Relaxed structures from a DFT study of the aqueous cleavage of the Si-N bond of SiF-NH at a corner of the cage Si4(NH)6, whose other corners bear H (a cluster model of silicon nitride) by H3PO4; 3 further explicit waters

They can include metastable forms and fragments. Learned potentials proposed many of the starting structures.

The reactants' complex (1 F, 18 H, 6 N, 7 O, 1 P and 4 Si atoms, singlet), relaxed in B3LYP-D4 in a continuum of water:
37
pbc="F F F"
F -3.813 0.034 -0.51
Si -2.515 -0.706 0.067
N -1.562 -1.351 -1.22
Si -0.154 -2.211 -0.719
N -0.585 -3.392 0.447
Si -1.532 -2.851 1.804
N -0.578 -1.626 2.595
Si -0.152 -0.241 1.674
N 0.791 -0.958 0.237
N -1.567 0.429 0.968
N -2.897 -1.998 1.13
O 3.421 1.794 0.098
P 2.23 2.145 -0.739
O 1.162 2.837 0.22
O 2.609 3.259 -1.841
O 1.576 1.034 -1.524
O 3.558 -0.78 1.087
O -1.298 2.951 -0.737
O -0.822 1.165 -2.722
H -1.39 -0.657 -1.964
H 0.682 -2.692 -1.824
H -0.808 -4.317 0.072
H -1.915 -3.949 2.701
H 0.148 -1.961 3.234
H 0.737 0.703 2.353
H 1.718 -1.29 0.574
H -1.465 1.369 0.567
H -3.601 -1.745 1.831
H 1.046 -0.19 -0.44
H 0.24 2.937 -0.168
H 3.092 4.02 -1.479
H 3.652 -0.706 2.048
H 3.528 0.155 0.762
H -1.259 2.405 -1.564
H -1.641 3.819 -0.996
H -0.746 1.443 -3.647
H 0.109 1.124 -2.375

The products' complex (1 F, 18 H, 6 N, 7 O, 1 P and 4 Si atoms, singlet), relaxed in B3LYP-D4 in a continuum of water:
37
pbc="F F F"
F 0.443 0.006 3.736
Si 0.472 0.191 2.128
N 1.8 1.157 1.7
Si 1.649 2.5 0.611
N 0.183 3.317 1.018
Si -1.251 2.384 0.761
N -1.385 2.169 -0.958
Si -0.036 1.879 -1.95
N 1.386 1.951 -1.014
N -0.056 0.157 -2.581
N -0.975 0.862 1.547
O 2.071 -2.07 -0.307
P 0.691 -2.169 0.263
O 0.45 -3.668 0.726
O -0.452 -1.691 -0.603
O 0.617 -1.382 1.662
O -1.936 -3.924 1.839
O 2.716 -0.46 -2.381
O -2.775 -1.559 0.74
H 2.729 0.855 1.995
H 2.861 3.329 0.729
H 0.215 3.865 1.879
H -2.473 3.047 1.248
H -2.265 2.43 -1.405
H -0.065 2.669 -3.195
H 2.146 1.371 -1.388
H -0.274 -0.54 -1.815
H 0.891 -0.117 -2.912
H -0.723 0.006 -3.348
H -0.455 -3.825 1.143
H -1.723 0.169 1.421
H -2.448 -4.676 1.504
H -2.384 -3.118 1.476
H 3.377 -0.906 -2.931
H 2.52 -1.085 -1.634
H -1.987 -1.583 0.135
H -3.553 -1.544 0.162

An intermediate (1 F, 18 H, 6 N, 7 O, 1 P and 4 Si atoms, singlet), relaxed in B3LYP-D4 in a continuum of water:
37
pbc="F F F"
F 0.797 -0.599 -2.497
Si 0.331 -0.659 -0.936
N -1.259 -0.17 -0.465
Si -2.029 -1.001 0.852
N -0.823 -1.196 2.117
Si 0.668 -2.021 1.68
N 0.136 -3.591 1.153
Si -1.039 -3.568 -0.096
N -2.397 -2.629 0.369
N -0.252 -2.528 -1.373
N 1.362 -1.167 0.34
O 0.366 2.705 1.004
P 1.635 2.189 0.213
O 0.985 1.157 -0.924
O 2.201 3.331 -0.568
O 2.527 1.355 1.069
O 0.149 2.339 -2.973
O -0.326 1.369 3.109
O 0.647 4.84 -2.147
H -1.39 0.842 -0.435
H -3.215 -0.265 1.317
H -1.239 -1.623 2.953
H 1.612 -2.094 2.806
H 0.836 -4.334 1.101
H -1.367 -4.887 -0.655
H -3.253 -2.777 -0.171
H 0.589 -2.99 -1.738
H 2.006 -0.424 0.649
H -0.876 -2.43 -2.184
H 0.649 1.667 -1.791
H 1.206 5.367 -2.738
H 0.235 3.315 -2.789
H -0.801 2.17 -3.082
H 0.413 1.316 3.735
H -0.466 0.434 2.789
H 1.272 4.392 -1.518
H 0.11 2.164 1.827

An intermediate (1 F, 18 H, 6 N, 7 O, 1 P and 4 Si atoms, singlet), relaxed in B3LYP-D4 in a continuum of water:
37
pbc="F F F"
F 0.285 0.486 -2.537
Si 0.058 0.118 -0.892
N -0.936 -1.289 -1.233
Si -2.466 -1.525 -0.506
N -3.291 0.161 -0.62
Si -2.353 1.553 0.237
N -2.225 0.992 1.846
Si -1.504 -0.558 2.079
N -2.32 -1.782 1.175
N -0.01 -0.37 1.135
N -0.845 1.568 -0.553
O 4.202 -0.071 -0.609
P 3.005 -0.341 -1.468
O 2.843 -1.712 -2.055
O 1.698 0.018 -0.621
O 3.031 0.771 -2.637
O 1.141 -3.418 -0.703
O 1.441 1.863 2.256
O 4.04 1.68 1.426
H -0.945 -1.503 -2.235
H -3.333 -2.473 -1.211
H -4.241 0.098 -0.221
H -3.149 2.771 0.064
H -2.911 1.325 2.526
H -1.332 -0.909 3.493
H -3.025 -2.358 1.639
H 4.388 2.523 1.098
H -0.778 2.263 -1.3
H 4.105 1.055 0.654
H 0.554 -1.225 1.175
H -3.431 0.405 -1.612
H 1.808 -2.866 -1.177
H 0.33 -2.879 -0.768
H 0.575 0.383 1.554
H 1.037 2.601 1.775
H 2.377 1.832 1.932
H 2.176 0.816 -3.106

An intermediate (1 F, 18 H, 6 N, 7 O, 1 P and 4 Si atoms, singlet), relaxed in B3LYP-D4 in a continuum of water:
37
pbc="F F F"
F -2.047 -0.959 0.462
Si -0.664 -0.217 0.045
N -1.839 1.526 0.052
Si -1.096 3.125 -0.376
N -0.434 2.866 -1.941
Si 0.593 1.48 -2.082
N 1.82 1.62 -0.827
Si 1.27 1.927 0.821
N 0.202 3.291 0.735
N 0.355 0.516 1.237
N -0.342 0.071 -1.649
O 0.17 -1.797 0.067
P 1.689 -2.176 0.024
O 2.469 -1.124 -0.857
O 1.903 -3.544 -0.499
O 2.259 -1.935 1.475
O -2.925 0.407 -2.901
O -1.135 -3.766 1.701
O 1.003 -3.252 3.316
H -2.627 1.315 -0.573
H -2.093 4.204 -0.312
H -1.042 3.072 -2.736
H 1.186 1.335 -3.418
H 2.602 2.223 -1.106
H 2.395 2.139 1.743
H -0.007 3.764 1.617
H 0.886 -0.157 1.794
H 0.006 -0.772 -2.111
H -2.237 1.554 0.997
H 2.318 -0.136 -0.745
H 0.174 -3.494 2.829
H -2.03 0.246 -2.519
H -3.377 -0.447 -2.829
H -1.074 -4.638 1.282
H -0.835 -3.136 1.014
H 0.717 -2.686 4.05
H 1.786 -2.444 2.223

A reactant or product on its own (1 F, 12 H, 6 N, 4 O, 1 P and 4 Si atoms, singlet), relaxed in B3LYP-D4 in a continuum of water:
28
pbc="F F F"
N 2.474 0.533 0.644
Si 1.948 0.255 -1.103
N 1.479 -1.372 -1.264
Si -0.168 -1.894 -1.483
N -0.93 -0.715 -2.488
Si -1.012 0.878 -1.823
N 0.622 1.291 -1.374
N -2.06 0.73 -0.455
Si -2.107 -0.613 0.577
F -3.627 -1.15 0.713
O -1.787 -0.244 2.149
P -0.507 0.342 2.932
O 0.723 -0.397 2.494
O -0.338 1.826 2.319
O -0.862 0.392 4.378
N -1.071 -1.824 -0.005
H 3.351 0.042 0.863
H 2.647 1.527 0.849
H 3.18 0.598 -1.836
H 2.209 -2.083 -1.186
H -0.14 -3.255 -2.044
H -0.649 -0.756 -3.47
H -1.544 1.897 -2.743
H 0.782 2.27 -1.122
H -2.568 1.565 -0.159
H -1.044 2.442 2.575
H 1.753 0.193 1.349
H -0.754 -2.478 0.714
